Relaxed structures: R-3m SrNiF6(11-20) on R-3m NaYS2(0001)

3 cells of SrNiF6(11-20) on 6 of NaYS2(0001), with [0001] along [1-100]; the film is strained by +3.9% and −2.6% in the plane and +0.3% along its normal. The learned potential PET-MAD placed the film on the substrate, for up to three pairs of terminations. DFT then relaxed up to 6 Å on each side of the interface, with the rest of the substrate held and the rest of the film rigid, and the same atoms of each slab alone.

The interface (108 F, 18 Na, 18 Ni, 36 S, 18 Sr and 18 Y atoms), relaxed in r2SCAN+rVV10:
216
Lattice="-5.9381 -3.4283 0 5.9381 -10.285 0 0 0 56" pbc="T T F"
Na 1.95 -10.302 7.437
Na -0.03 -6.873 7.437
Na -2.009 -3.445 7.437
S 0.008 -11.421 8.847
S -1.971 -7.993 8.847
S 1.964 -8.008 8.786
S -3.95 -4.564 8.847
S -0.016 -4.58 8.786
S -1.995 -1.152 8.786
Y 3.977 -9.134 10.299
Y 1.997 -5.706 10.299
Y 0.018 -2.277 10.299
Y -0.023 -9.155 10.365
Y -2.002 -5.727 10.365
Y -3.981 -2.298 10.365
S 2 -10.271 11.84
S 3.936 -6.869 11.842
S 0.021 -6.843 11.84
S -1.959 -3.414 11.84
S 1.956 -3.441 11.842
S -0.023 -0.012 11.842
Na 0 -11.428 13.618
Na -1.979 -8 13.618
Na 1.979 -8 13.618
Na -3.959 -4.571 13.618
Na 0 -4.571 13.618
Na -1.979 -1.143 13.618
S 0 -9.142 15.38
S 3.959 -9.142 15.38
S -1.979 -5.714 15.38
S 1.979 -5.714 15.38
S -3.959 -2.286 15.38
S 0 -2.286 15.38
Y 1.979 -10.285 16.895
Y 0 -6.857 16.895
Y 3.959 -6.857 16.895
Y -1.979 -3.428 16.895
Y 1.979 -3.428 16.895
Y 0 0 16.895
S 0 -11.428 18.411
S -1.979 -8 18.411
S 1.979 -8 18.411
S -3.959 -4.571 18.411
S 0 -4.571 18.411
S -1.979 -1.143 18.411
Na 0 -9.142 20.173
Na 3.959 -9.142 20.173
Na -1.979 -5.714 20.173
Na 1.979 -5.714 20.173
Na -3.959 -2.286 20.173
Na 0 -2.286 20.173
S 1.993 -10.263 21.905
S -3.943 -6.855 21.923
S 0.003 -6.879 21.937
S 3.949 -6.843 21.917
S -5.922 -3.432 21.9
S -1.993 -3.429 21.917
Y 0.009 -11.409 23.401
Y 3.978 -11.411 23.47
Y -1.979 -8.011 23.517
Y 1.994 -8.004 23.521
Y -3.975 -4.586 23.501
Y 0.006 -4.562 23.451
S 1.98 -12.545 24.89
S 4.021 -9.126 24.893
S -1.96 -5.703 24.917
S 1.966 -5.706 24.909
S -0.026 -2.295 24.929
S 0.012 -9.165 25.001
Na 0.055 -6.736 26.721
Na -2.02 -3.468 26.797
Na -0.036 -11.57 26.873
F 0.028 -4.851 27.844
F -3.933 -2.743 27.887
F 4.193 -7.262 28.065
F -2.504 -5.169 28.145
F 5.429 -9.785 28.224
F 1.575 -7.383 28.169
F 0.948 -11.224 29.102
F -1.161 -3.149 29.076
F -1.058 -6.846 29.154
Ni -1.089 -4.989 29.239
Ni 0.917 -13.05 29.308
Ni 2.939 -7.295 29.335
F 3.077 -5.497 29.277
F 2.781 -9.101 29.36
F -5.113 -4.571 29.402
Sr -3.887 -6.715 29.686
Sr 4.021 -11.224 29.782
Sr 0.033 -9.005 29.756
F 0.292 -4.873 30.359
F -3.638 -2.654 30.422
F -1.684 -10.715 30.542
F 1.704 -7.26 30.641
F -2.222 -5.077 30.628
F -0.234 -12.995 30.697
F 0.711 -10.173 31.811
F 3.317 -10.167 31.823
F -3.257 -7.876 31.82
F -0.659 -7.872 31.791
F -4.606 -5.626 31.806
F -1.27 -2.188 31.813
F 1.82 -11.984 32.975
Ni 2.015 -10.205 33.049
F -2.144 -9.69 32.983
Ni -1.946 -7.915 33.044
F -0.164 -3.994 32.978
Ni 0.038 -2.217 33.043
Sr -0.94 -11.918 33.077
F 2.215 -8.429 33.066
Sr 1.043 -6.205 33.088
F -1.741 -6.143 33.071
Sr -2.928 -3.927 33.077
F 0.244 -0.444 33.061
F 3.296 -10.294 34.26
F 0.762 -10.184 34.299
F -0.663 -8.008 34.26
F -3.197 -7.899 34.299
F 1.316 -2.294 34.26
F -1.218 -2.185 34.299
F 4.253 -7.396 35.315
F 0.294 -5.11 35.315
F -3.665 -2.824 35.315
F -0.265 -13.004 35.352
F 1.714 -7.29 35.352
F -2.244 -5.004 35.352
F 2.799 -9.126 36.541
F -1.159 -6.84 36.541
F -5.118 -4.555 36.541
Ni 1.022 -13.077 36.572
Sr 3.992 -11.362 36.569
F 1.223 -11.313 36.598
Sr 0.033 -9.077 36.569
Ni 3.001 -7.363 36.572
Sr -3.926 -6.791 36.569
F 3.203 -5.599 36.598
Ni -0.958 -5.078 36.572
F -0.756 -3.314 36.598
F -0.228 -13.041 37.83
F 4.285 -7.437 37.792
F 1.752 -7.327 37.83
F 0.327 -5.151 37.792
F -2.207 -5.042 37.83
F -3.632 -2.866 37.792
F 3.263 -10.252 38.846
F -0.696 -7.967 38.846
F 1.284 -2.253 38.846
F 0.724 -10.147 38.884
F -3.234 -7.861 38.884
F -1.255 -2.147 38.884
F 1.81 -11.983 40.073
Sr -0.957 -11.933 40.1
Ni 2.011 -10.22 40.103
F -2.149 -9.697 40.073
F 2.213 -8.456 40.13
Ni -1.947 -7.935 40.103
F -1.746 -6.171 40.13
Sr 1.023 -6.22 40.1
F -0.169 -3.984 40.073
Sr -2.936 -3.934 40.1
Ni 0.032 -2.221 40.103
F 0.234 -0.457 40.13
F 3.296 -10.294 41.323
F -0.663 -8.008 41.323
F 1.316 -2.294 41.323
F 0.762 -10.184 41.361
F -3.197 -7.899 41.361
F -1.218 -2.185 41.361
F -0.265 -13.004 42.415
F 4.253 -7.396 42.377
F 1.714 -7.29 42.415
F 0.294 -5.11 42.377
F -2.244 -5.004 42.415
F -3.665 -2.824 42.377
Ni 1.023 -13.106 43.625
F 2.79 -9.149 43.562
Ni 3.003 -7.392 43.625
F -1.168 -6.864 43.562
Ni -0.956 -5.106 43.625
F -5.127 -4.578 43.562
Sr 3.996 -11.38 43.671
F 1.229 -11.344 43.715
Sr 0.037 -9.094 43.671
Sr -3.922 -6.809 43.671
F 3.208 -5.63 43.715
F -0.75 -3.345 43.715
F 4.319 -7.482 44.817
F 0.36 -5.197 44.817
F -3.599 -2.911 44.817
F -0.229 -13.131 44.891
F 1.751 -7.417 44.891
F -2.208 -5.132 44.891
F 3.224 -10.146 45.956
F -0.735 -7.86 45.956
F -4.694 -5.575 45.956
F 0.661 -10.15 46.05
F -3.298 -7.864 46.05
F -1.318 -2.15 46.05
Sr -0.968 -11.952 47.039
Sr 1.012 -6.239 47.039
Sr -2.947 -3.953 47.039
F 1.851 -12.005 47.181
F -2.107 -9.72 47.181
F -0.128 -4.006 47.181
Ni 1.988 -10.226 47.27
Ni -1.971 -7.941 47.27
Ni 0.009 -2.227 47.27
F 2.131 -8.447 47.402
F -1.828 -6.161 47.402
F 0.151 -0.447 47.402
F 3.323 -10.272 48.409
F -0.636 -7.987 48.409
F -4.594 -5.701 48.409
F 0.741 -10.346 48.508
F -3.218 -8.06 48.508
F -1.238 -2.347 48.508

The strained slab of R-3m SrNiF6(11-20) alone (108 F, 18 Ni and 18 Sr atoms), relaxed in r2SCAN+rVV10:
144
Lattice="-5.9381 -3.4283 0 5.9381 -10.285 0 0 0 33.6" pbc="T T F"
F -0.264 -13.056 6.736
F -1.642 -10.669 6.675
F 1.716 -7.341 6.736
F -2.245 -5.057 6.737
F 0.336 -4.956 6.674
F -3.622 -2.671 6.675
F 2.909 -9.137 7.784
F -1.049 -6.852 7.785
F -5.009 -4.566 7.784
Ni 1.055 -13.072 7.893
Ni 3.034 -7.358 7.893
Ni -0.925 -5.073 7.893
F 1.18 -11.292 7.966
F 3.159 -5.578 7.966
F -0.801 -3.293 7.965
Sr 4.009 -11.35 8.092
Sr 0.051 -9.065 8.092
Sr -3.908 -6.779 8.092
F -1.585 -10.836 9.121
F 0.395 -5.121 9.12
F -3.564 -2.837 9.121
F -0.201 -13.155 9.184
F 1.778 -7.441 9.183
F -2.18 -5.156 9.184
F 3.275 -10.189 10.257
F 0.707 -10.112 10.32
F -0.683 -7.903 10.257
F -3.251 -7.826 10.32
F -4.642 -5.617 10.257
F -1.272 -2.113 10.32
F 1.801 -11.958 11.442
Sr -0.948 -11.921 11.438
F -2.158 -9.672 11.442
Sr 1.031 -6.207 11.438
F -0.178 -3.958 11.442
Sr -2.928 -3.922 11.438
Ni 2.018 -10.2 11.513
Ni -1.941 -7.914 11.513
Ni 0.039 -2.2 11.513
F 2.238 -8.445 11.569
F -1.72 -6.159 11.569
F -5.679 -3.874 11.569
F 3.303 -10.299 12.72
F -0.656 -8.013 12.72
F 1.324 -2.299 12.72
F 0.769 -10.189 12.758
F -3.19 -7.904 12.758
F -1.21 -2.19 12.758
F -0.258 -13.009 13.812
F 4.26 -7.401 13.774
F 1.722 -7.295 13.812
F 0.301 -5.115 13.774
F -2.237 -5.009 13.812
F -3.657 -2.829 13.774
Ni 1.029 -13.082 15.031
Sr 3.999 -11.367 15.029
Sr 0.04 -9.082 15.029
F 2.807 -9.131 15.001
Ni 3.008 -7.368 15.031
Sr -3.918 -6.796 15.029
F -1.152 -6.846 15.001
Ni -0.95 -5.083 15.031
F -5.111 -4.56 15.001
F 1.231 -11.318 15.058
F 3.21 -5.604 15.058
F -0.749 -3.319 15.058
F -0.221 -13.046 16.29
F 4.293 -7.442 16.251
F 1.759 -7.332 16.29
F 0.334 -5.156 16.251
F -2.2 -5.047 16.29
F -3.625 -2.871 16.251
F 3.27 -10.257 17.305
F 0.732 -10.152 17.343
F -0.688 -7.972 17.305
F -3.227 -7.866 17.343
F 1.291 -2.258 17.305
F -1.247 -2.152 17.343
F 1.817 -11.988 18.532
F -2.142 -9.703 18.532
F -0.162 -3.989 18.532
Sr -0.949 -11.938 18.56
Ni 2.019 -10.225 18.562
F 2.22 -8.461 18.589
Ni -1.94 -7.94 18.562
F -1.738 -6.176 18.589
Sr 1.03 -6.224 18.56
Sr -2.929 -3.939 18.56
Ni 0.039 -2.226 18.562
F 0.241 -0.462 18.589
F 3.303 -10.299 19.783
F 0.769 -10.189 19.821
F -0.656 -8.013 19.783
F -3.19 -7.904 19.821
F 1.324 -2.299 19.783
F -1.21 -2.19 19.821
F 4.26 -7.401 20.837
F 0.301 -5.115 20.837
F -3.657 -2.829 20.837
F -0.258 -13.009 20.875
F 1.722 -7.295 20.875
F -2.237 -5.009 20.875
F 2.798 -9.154 22.022
F -1.161 -6.869 22.022
F -5.12 -4.583 22.022
Ni 1.031 -13.111 22.085
Sr 4.003 -11.385 22.13
Sr 0.044 -9.099 22.13
Ni 3.01 -7.397 22.085
Sr -3.914 -6.814 22.13
Ni -0.949 -5.111 22.085
F 1.236 -11.349 22.175
F 3.216 -5.635 22.175
F -0.743 -3.35 22.175
F -1.612 -10.915 23.276
F 0.367 -5.202 23.276
F -3.591 -2.916 23.276
F -0.221 -13.136 23.351
F 1.758 -7.422 23.351
F -2.201 -5.137 23.351
F 3.231 -10.151 24.416
F -0.728 -7.865 24.416
F -4.686 -5.58 24.416
F 0.668 -10.155 24.51
F -3.29 -7.869 24.51
F -1.311 -2.155 24.51
Sr -0.96 -11.957 25.499
Sr 1.019 -6.244 25.499
Sr -2.94 -3.958 25.499
F 1.859 -12.01 25.64
F -2.1 -9.725 25.64
F -0.121 -4.011 25.64
Ni 1.995 -10.231 25.73
Ni -1.964 -7.946 25.73
Ni 0.016 -2.232 25.73
F 2.138 -8.452 25.862
F -1.821 -6.166 25.862
F 0.159 -0.452 25.862
F 3.33 -10.277 26.869
F -0.628 -7.992 26.869
F -4.587 -5.706 26.869
F 0.748 -10.351 26.968
F -3.21 -8.066 26.968
F -1.231 -2.352 26.968
